Relaxed surfaces of Sr4Ru7Sb8 (Pmma)

Miller indices refer to the conventional cell with roughly a = 11.2 Å, b = 12.6 Å, c = 12.7 Å. A slab's termination, or an adsorbate's site, needn't be the most stable one. Unless it was free, the lattice is the bulk crystal's, which may come from another functional.

A (100) slab (28 Ru, 32 Sb and 16 Sr atoms), relaxed in RPBE with the first 45 atoms held:
76
Lattice="12.7643 0 0 0 12.828 0 0 0 26.8517" pbc="T T F"
Sr 0 1.614 6.878
Sr 3.22 4.798 6.918
Sr 9.544 4.798 6.918
Sr 0 8.126 6.93
Sr 6.382 1.596 6.961
Sr 3.145 11.219 6.962
Sr 9.619 11.219 6.962
Sb 0 4.861 7.809
Sb 6.382 4.858 7.873
Sb 3.268 7.995 7.858
Sb 9.496 7.995 7.858
Sb 6.382 11.129 7.858
Sb 3.111 1.547 8.03
Sb 9.654 1.547 8.03
Sb 0 11.39 8.226
Ru 4.774 3.191 9.257
Ru 7.991 3.191 9.257
Ru 1.529 3.258 9.304
Ru 11.236 3.258 9.304
Ru 1.611 6.413 9.272
Ru 4.796 6.41 9.327
Ru 7.968 6.41 9.327
Ru 11.154 6.413 9.272
Ru 1.586 9.544 9.274
Ru 11.179 9.544 9.274
Ru 4.844 12.809 9.29
Ru 7.92 12.809 9.29
Ru 4.74 9.659 9.356
Ru 8.024 9.659 9.356
Sb 0 1.36 10.32
Sb 3.062 11.329 10.475
Sb 9.702 11.329 10.475
Sb 6.382 1.625 10.622
Sb 3.194 4.808 10.612
Sb 9.57 4.808 10.612
Sb 0 7.975 10.625
Sb 6.382 8.048 10.589
Sr 3.106 1.598 12.176
Sr 9.658 1.598 12.176
Sr 0 4.635 12.176
Sr 6.382 4.842 12.176
Sr 3.207 8.077 12.176
Sr 9.557 8.077 12.176
Sr 0 11.197 12.176
Sr 6.382 11.226 12.176
Sb 6.382 1.643 13.714
Sb 3.194 4.849 13.734
Sb 9.57 4.849 13.734
Sb 0 7.914 13.695
Sb 6.382 8.076 13.798
Sb 3.066 11.348 13.851
Sb 9.698 11.348 13.851
Sb 0 1.302 14.071
Ru 1.541 3.233 14.921
Ru 11.224 3.233 14.921
Ru 1.557 9.567 14.915
Ru 11.207 9.567 14.915
Ru 4.816 0.013 14.965
Ru 7.948 0.013 14.965
Ru 4.763 3.22 14.977
Ru 8.001 3.22 14.977
Ru 1.593 6.389 15.022
Ru 4.787 6.433 15.049
Ru 7.978 6.433 15.049
Ru 11.171 6.389 15.022
Ru 4.736 9.703 15.016
Ru 8.028 9.703 15.016
Sb 0 11.414 15.836
Sb 3.102 1.562 16.13
Sb 9.662 1.562 16.13
Sb 0 4.798 16.377
Sb 6.382 4.759 16.375
Sb 3.121 8.042 16.378
Sb 9.643 8.042 16.378
Sb 6.382 11.303 16.404
Sr 6.382 8.047 17.399

A (100) slab (28 Ru, 32 Sb and 16 Sr atoms), relaxed in RPBE with the first 39 atoms held:
76
Lattice="12.7643 0 0 0 12.828 0 0 0 26.8517" pbc="T T F"
Sr 6.382 8.022 6.956
Sb 6.382 11.275 7.947
Sb 6.382 4.746 7.982
Sb 0 4.821 7.968
Sb 3.133 8.017 7.978
Sb 9.631 8.017 7.978
Sb 3.091 1.541 8.208
Sb 9.673 1.541 8.208
Sb 0 11.447 8.49
Ru 4.788 6.413 9.32
Ru 7.976 6.413 9.32
Ru 4.745 9.676 9.343
Ru 8.019 9.676 9.343
Ru 1.541 3.236 9.401
Ru 4.76 3.193 9.359
Ru 8.004 3.193 9.359
Ru 11.224 3.236 9.401
Ru 1.593 6.389 9.351
Ru 11.171 6.389 9.351
Ru 1.557 9.582 9.381
Ru 11.208 9.582 9.381
Ru 4.816 12.825 9.372
Ru 7.949 12.825 9.372
Sb 0 1.36 10.32
Sb 3.062 11.329 10.475
Sb 9.702 11.329 10.475
Sb 6.382 1.625 10.622
Sb 3.194 4.808 10.612
Sb 9.57 4.808 10.612
Sb 0 7.975 10.625
Sb 6.382 8.048 10.589
Sr 3.106 1.598 12.176
Sr 9.658 1.598 12.176
Sr 0 4.635 12.176
Sr 6.382 4.842 12.176
Sr 3.207 8.077 12.176
Sr 9.557 8.077 12.176
Sr 0 11.197 12.176
Sr 6.382 11.226 12.176
Sb 6.382 1.626 13.742
Sb 3.183 4.831 13.782
Sb 9.582 4.831 13.782
Sb 0 7.91 13.762
Sb 6.382 8.034 13.802
Sb 3.087 11.297 13.859
Sb 9.677 11.297 13.859
Sb 0 1.406 14.02
Ru 4.742 9.649 15.022
Ru 8.022 9.649 15.022
Ru 4.775 3.195 15.107
Ru 7.989 3.195 15.107
Ru 1.525 3.272 15.081
Ru 11.24 3.272 15.081
Ru 4.795 6.409 15.071
Ru 7.969 6.409 15.071
Ru 1.592 9.523 15.07
Ru 11.172 9.523 15.07
Ru 4.845 12.8 15.059
Ru 7.92 12.8 15.059
Ru 1.609 6.403 15.151
Ru 11.155 6.403 15.151
Sb 0 11.38 16.082
Sb 3.111 1.542 16.318
Sb 9.653 1.542 16.318
Sb 6.382 4.85 16.509
Sb 3.269 8.001 16.537
Sb 9.495 8.001 16.537
Sb 6.382 11.131 16.508
Sb 0 4.849 16.615
Sr 6.382 1.587 17.396
Sr 0 8.144 17.444
Sr 3.134 11.224 17.387
Sr 9.631 11.224 17.387
Sr 0 1.585 17.472
Sr 3.227 4.788 17.47
Sr 9.537 4.788 17.47

A (100) slab with H added as an adsorbate (1 H, 28 Ru, 32 Sb and 16 Sr atoms), relaxed in RPBE with the first 39 atoms held:
77
Lattice="12.7643 0 0 0 12.828 0 0 0 26.8517" pbc="T T F"
Sr 6.382 8.022 6.956
Sb 6.382 11.275 7.947
Sb 6.382 4.746 7.982
Sb 0 4.821 7.968
Sb 3.133 8.017 7.978
Sb 9.631 8.017 7.978
Sb 3.091 1.541 8.208
Sb 9.673 1.541 8.208
Sb 0 11.447 8.49
Ru 4.788 6.413 9.32
Ru 7.976 6.413 9.32
Ru 4.745 9.676 9.343
Ru 8.019 9.676 9.343
Ru 1.541 3.236 9.401
Ru 4.76 3.193 9.359
Ru 8.004 3.193 9.359
Ru 11.224 3.236 9.401
Ru 1.593 6.389 9.351
Ru 11.171 6.389 9.351
Ru 1.557 9.582 9.381
Ru 11.208 9.582 9.381
Ru 4.816 12.825 9.372
Ru 7.949 12.825 9.372
Sb 0 1.36 10.32
Sb 3.062 11.329 10.475
Sb 9.702 11.329 10.475
Sb 6.382 1.625 10.622
Sb 3.194 4.808 10.612
Sb 9.57 4.808 10.612
Sb 0 7.975 10.625
Sb 6.382 8.048 10.589
Sr 3.106 1.598 12.176
Sr 9.658 1.598 12.176
Sr 0 4.635 12.176
Sr 6.382 4.842 12.176
Sr 3.207 8.077 12.176
Sr 9.557 8.077 12.176
Sr 0 11.197 12.176
Sr 6.382 11.226 12.176
Sb 6.413 1.626 13.735
Sb 9.599 4.822 13.794
Sb 3.179 4.859 13.774
Sb 0.003 7.891 13.752
Sb 6.372 8.044 13.802
Sb 9.636 11.295 13.834
Sb 3.088 11.311 13.859
Sb 0.004 1.395 14.049
Ru 11.141 9.511 15.016
Ru 4.735 9.667 15.019
Ru 8 9.655 15.032
Ru 4.857 12.81 15.041
Ru 4.811 3.233 15.058
Ru 8.008 3.194 15.124
Ru 1.526 3.288 15.064
Ru 11.256 3.265 15.099
Ru 4.79 6.429 15.082
Ru 7.973 6.416 15.061
Ru 1.582 9.534 15.052
Ru 7.93 12.808 15.091
Ru 1.607 6.409 15.176
Ru 11.168 6.395 15.168
Sb 12.708 11.405 15.909
Sb 3.162 1.602 16.265
Sb 9.688 1.548 16.359
Sb 6.394 4.869 16.505
Sb 3.266 8.047 16.547
Sb 9.487 7.999 16.531
Sb 6.35 11.143 16.525
Sb 0.009 4.822 16.642
Sr 9.6 11.216 17.338
Sr 6.402 1.606 17.377
Sr 3.241 4.823 17.439
Sr 12.758 8.136 17.386
Sr 9.545 4.791 17.464
Sr 2.985 11.355 17.494
Sr 0.137 1.428 17.614
H 1.43 12.633 18.965

A (100) slab with H added as an adsorbate (1 H, 28 Ru, 32 Sb and 16 Sr atoms), relaxed in RPBE with the first 45 atoms held:
77
Lattice="12.7643 0 0 0 12.828 0 0 0 26.8517" pbc="T T F"
Sr 0 1.614 6.878
Sr 3.22 4.798 6.918
Sr 9.544 4.798 6.918
Sr 0 8.126 6.93
Sr 6.382 1.596 6.961
Sr 3.145 11.219 6.962
Sr 9.619 11.219 6.962
Sb 0 4.861 7.809
Sb 6.382 4.858 7.873
Sb 3.268 7.995 7.858
Sb 9.496 7.995 7.858
Sb 6.382 11.129 7.858
Sb 3.111 1.547 8.03
Sb 9.654 1.547 8.03
Sb 0 11.39 8.226
Ru 4.774 3.191 9.257
Ru 7.991 3.191 9.257
Ru 1.529 3.258 9.304
Ru 11.236 3.258 9.304
Ru 1.611 6.413 9.272
Ru 4.796 6.41 9.327
Ru 7.968 6.41 9.327
Ru 11.154 6.413 9.272
Ru 1.586 9.544 9.274
Ru 11.179 9.544 9.274
Ru 4.844 12.809 9.29
Ru 7.92 12.809 9.29
Ru 4.74 9.659 9.356
Ru 8.024 9.659 9.356
Sb 0 1.36 10.32
Sb 3.062 11.329 10.475
Sb 9.702 11.329 10.475
Sb 6.382 1.625 10.622
Sb 3.194 4.808 10.612
Sb 9.57 4.808 10.612
Sb 0 7.975 10.625
Sb 6.382 8.048 10.589
Sr 3.106 1.598 12.176
Sr 9.658 1.598 12.176
Sr 0 4.635 12.176
Sr 6.382 4.842 12.176
Sr 3.207 8.077 12.176
Sr 9.557 8.077 12.176
Sr 0 11.197 12.176
Sr 6.382 11.226 12.176
Sb 6.382 1.634 13.715
Sb 3.2 4.853 13.72
Sb 9.564 4.853 13.72
Sb 0 7.923 13.671
Sb 6.382 8.081 13.799
Sb 3.033 11.342 13.891
Sb 9.732 11.342 13.891
Sb 0 1.338 14.016
Ru 1.544 3.252 14.913
Ru 11.221 3.252 14.913
Ru 4.812 0.002 14.963
Ru 7.953 0.002 14.963
Ru 4.758 3.214 14.97
Ru 8.007 3.214 14.97
Ru 1.596 6.394 15.002
Ru 4.788 6.432 15.047
Ru 7.976 6.432 15.047
Ru 11.169 6.394 15.002
Ru 1.495 9.565 15.024
Ru 11.269 9.565 15.024
Ru 4.715 9.692 15.026
Ru 8.049 9.692 15.026
Sb 0 11.612 15.819
H 0 9.225 15.978
Sb 3.085 1.558 16.117
Sb 9.679 1.558 16.117
Sb 6.382 4.748 16.366
Sb 0 4.814 16.368
Sb 3.125 8.016 16.405
Sb 9.64 8.016 16.405
Sb 6.382 11.294 16.402
Sr 6.382 8.034 17.411

A (100) slab with H added as an adsorbate (1 H, 28 Ru, 32 Sb and 16 Sr atoms), relaxed in RPBE with the first 45 atoms held:
77
Lattice="12.7643 0 0 0 12.828 0 0 0 26.8517" pbc="T T F"
Sr 0 1.614 6.878
Sr 3.22 4.798 6.918
Sr 9.544 4.798 6.918
Sr 0 8.126 6.93
Sr 6.382 1.596 6.961
Sr 3.145 11.219 6.962
Sr 9.619 11.219 6.962
Sb 0 4.861 7.809
Sb 6.382 4.858 7.873
Sb 3.268 7.995 7.858
Sb 9.496 7.995 7.858
Sb 6.382 11.129 7.858
Sb 3.111 1.547 8.03
Sb 9.654 1.547 8.03
Sb 0 11.39 8.226
Ru 4.774 3.191 9.257
Ru 7.991 3.191 9.257
Ru 1.529 3.258 9.304
Ru 11.236 3.258 9.304
Ru 1.611 6.413 9.272
Ru 4.796 6.41 9.327
Ru 7.968 6.41 9.327
Ru 11.154 6.413 9.272
Ru 1.586 9.544 9.274
Ru 11.179 9.544 9.274
Ru 4.844 12.809 9.29
Ru 7.92 12.809 9.29
Ru 4.74 9.659 9.356
Ru 8.024 9.659 9.356
Sb 0 1.36 10.32
Sb 3.062 11.329 10.475
Sb 9.702 11.329 10.475
Sb 6.382 1.625 10.622
Sb 3.194 4.808 10.612
Sb 9.57 4.808 10.612
Sb 0 7.975 10.625
Sb 6.382 8.048 10.589
Sr 3.106 1.598 12.176
Sr 9.658 1.598 12.176
Sr 0 4.635 12.176
Sr 6.382 4.842 12.176
Sr 3.207 8.077 12.176
Sr 9.557 8.077 12.176
Sr 0 11.197 12.176
Sr 6.382 11.226 12.176
Sb 6.379 1.64 13.704
Sb 3.197 4.857 13.729
Sb 9.574 4.852 13.727
Sb 0.01 7.95 13.693
Sb 6.387 8.071 13.79
Sb 9.679 11.336 13.837
Sb 3.065 11.306 13.873
Sb 0.001 1.325 14.08
Ru 1.543 3.256 14.93
Ru 11.228 3.254 14.932
Ru 11.192 9.566 14.924
Ru 4.81 0.009 14.955
Ru 7.947 0.019 14.961
Ru 4.76 3.215 14.971
Ru 8.006 3.214 14.965
Ru 1.602 6.421 15.013
Ru 4.798 6.426 15.042
Ru 7.981 6.431 15.046
Ru 11.184 6.408 14.993
Ru 4.753 9.674 15.038
Ru 8.027 9.691 15.026
Ru 1.544 9.622 15.103
Sb 12.613 11.439 15.95
Sb 3.097 1.56 16.126
Sb 9.668 1.565 16.127
Sb 6.387 4.749 16.365
Sb 0.007 4.836 16.378
Sb 3.152 8 16.442
Sb 9.645 8.028 16.388
H 1.994 10.56 16.351
Sb 6.379 11.305 16.399
Sr 6.398 8.034 17.414

A (100) slab with CH3 added as an adsorbate (1 C, 3 H, 28 Ru, 32 Sb and 16 Sr atoms), relaxed in RPBE with the first 39 atoms held:
80
Lattice="12.7643 0 0 0 12.828 0 0 0 26.8517" pbc="T T F"
Sr 6.382 8.022 6.956
Sb 6.382 11.275 7.947
Sb 6.382 4.746 7.982
Sb 0 4.821 7.968
Sb 3.133 8.017 7.978
Sb 9.631 8.017 7.978
Sb 3.091 1.541 8.208
Sb 9.673 1.541 8.208
Sb 0 11.447 8.49
Ru 4.788 6.413 9.32
Ru 7.976 6.413 9.32
Ru 4.745 9.676 9.343
Ru 8.019 9.676 9.343
Ru 1.541 3.236 9.401
Ru 4.76 3.193 9.359
Ru 8.004 3.193 9.359
Ru 11.224 3.236 9.401
Ru 1.593 6.389 9.351
Ru 11.171 6.389 9.351
Ru 1.557 9.582 9.381
Ru 11.208 9.582 9.381
Ru 4.816 12.825 9.372
Ru 7.949 12.825 9.372
Sb 0 1.36 10.32
Sb 3.062 11.329 10.475
Sb 9.702 11.329 10.475
Sb 6.382 1.625 10.622
Sb 3.194 4.808 10.612
Sb 9.57 4.808 10.612
Sb 0 7.975 10.625
Sb 6.382 8.048 10.589
Sr 3.106 1.598 12.176
Sr 9.658 1.598 12.176
Sr 0 4.635 12.176
Sr 6.382 4.842 12.176
Sr 3.207 8.077 12.176
Sr 9.557 8.077 12.176
Sr 0 11.197 12.176
Sr 6.382 11.226 12.176
Sb 12.755 7.91 13.747
Sb 6.381 1.623 13.76
Sb 3.176 4.794 13.778
Sb 9.59 4.836 13.801
Sb 6.403 8.037 13.787
Sb 9.645 11.298 13.847
Sb 3.101 11.329 13.857
Sb 12.759 1.41 14.045
Ru 4.818 6.383 15.019
Ru 1.589 9.544 15.003
Ru 4.76 9.667 14.981
Ru 8.014 9.653 15.042
Ru 4.771 3.184 15.135
Ru 7.991 3.199 15.122
Ru 1.526 3.261 15.126
Ru 11.247 3.285 15.117
Ru 1.605 6.397 15.114
Ru 7.982 6.425 15.087
Ru 11.182 9.55 15.051
Ru 4.845 12.806 15.082
Ru 7.919 12.804 15.091
Ru 11.168 6.417 15.155
Sb 12.762 11.477 15.891
Sb 3.12 1.516 16.378
Sb 9.645 1.561 16.356
Sb 3.295 7.989 16.425
Sb 6.39 4.855 16.511
Sb 9.537 8.018 16.543
Sb 6.351 11.133 16.529
Sb 0.009 4.895 16.637
Sr 9.622 11.233 17.341
Sr 6.385 1.593 17.414
Sr 12.762 1.638 17.464
Sr 3.239 4.798 17.451
Sr 9.539 4.808 17.474
Sr 0.155 8.344 17.577
Sr 2.957 11.086 17.567
C 1.377 10.008 19.578
H 1.164 11.075 19.824
H 2.332 9.773 20.101
H 0.626 9.473 20.204

A (100) slab with CH3 added as an adsorbate (1 C, 3 H, 28 Ru, 32 Sb and 16 Sr atoms), relaxed in RPBE with the first 45 atoms held:
80
Lattice="12.7643 0 0 0 12.828 0 0 0 26.8517" pbc="T T F"
Sr 0 1.614 6.878
Sr 3.22 4.798 6.918
Sr 9.544 4.798 6.918
Sr 0 8.126 6.93
Sr 6.382 1.596 6.961
Sr 3.145 11.219 6.962
Sr 9.619 11.219 6.962
Sb 0 4.861 7.809
Sb 6.382 4.858 7.873
Sb 3.268 7.995 7.858
Sb 9.496 7.995 7.858
Sb 6.382 11.129 7.858
Sb 3.111 1.547 8.03
Sb 9.654 1.547 8.03
Sb 0 11.39 8.226
Ru 4.774 3.191 9.257
Ru 7.991 3.191 9.257
Ru 1.529 3.258 9.304
Ru 11.236 3.258 9.304
Ru 1.611 6.413 9.272
Ru 4.796 6.41 9.327
Ru 7.968 6.41 9.327
Ru 11.154 6.413 9.272
Ru 1.586 9.544 9.274
Ru 11.179 9.544 9.274
Ru 4.844 12.809 9.29
Ru 7.92 12.809 9.29
Ru 4.74 9.659 9.356
Ru 8.024 9.659 9.356
Sb 0 1.36 10.32
Sb 3.062 11.329 10.475
Sb 9.702 11.329 10.475
Sb 6.382 1.625 10.622
Sb 3.194 4.808 10.612
Sb 9.57 4.808 10.612
Sb 0 7.975 10.625
Sb 6.382 8.048 10.589
Sr 3.106 1.598 12.176
Sr 9.658 1.598 12.176
Sr 0 4.635 12.176
Sr 6.382 4.842 12.176
Sr 3.207 8.077 12.176
Sr 9.557 8.077 12.176
Sr 0 11.197 12.176
Sr 6.382 11.226 12.176
Sb 6.382 1.644 13.704
Sb 3.194 4.849 13.732
Sb 9.571 4.849 13.732
Sb 0 7.928 13.699
Sb 6.382 8.074 13.796
Sb 3.061 11.343 13.858
Sb 9.703 11.343 13.858
Sb 0 1.288 14.151
Ru 1.542 3.242 14.935
Ru 11.222 3.242 14.935
Ru 1.575 9.55 14.937
Ru 11.189 9.552 14.936
Ru 4.818 0.015 14.959
Ru 7.946 0.015 14.959
Ru 4.76 3.213 14.973
Ru 8.005 3.213 14.973
Ru 1.599 6.397 15.019
Ru 11.166 6.397 15.019
Ru 4.731 9.694 15.021
Ru 8.033 9.694 15.021
Ru 4.784 6.437 15.051
Ru 7.98 6.437 15.051
Sb 0.001 11.438 15.846
Sb 3.104 1.559 16.134
Sb 9.66 1.559 16.134
Sb 0 4.815 16.382
Sb 6.382 4.754 16.367
Sb 3.123 8.035 16.396
Sb 9.642 8.035 16.396
Sb 6.382 11.299 16.394
Sr 6.382 8.039 17.401
C 0.001 11.554 18.063
H 12.709 10.527 18.439
H 0.93 12.039 18.383
H 11.894 12.138 18.38
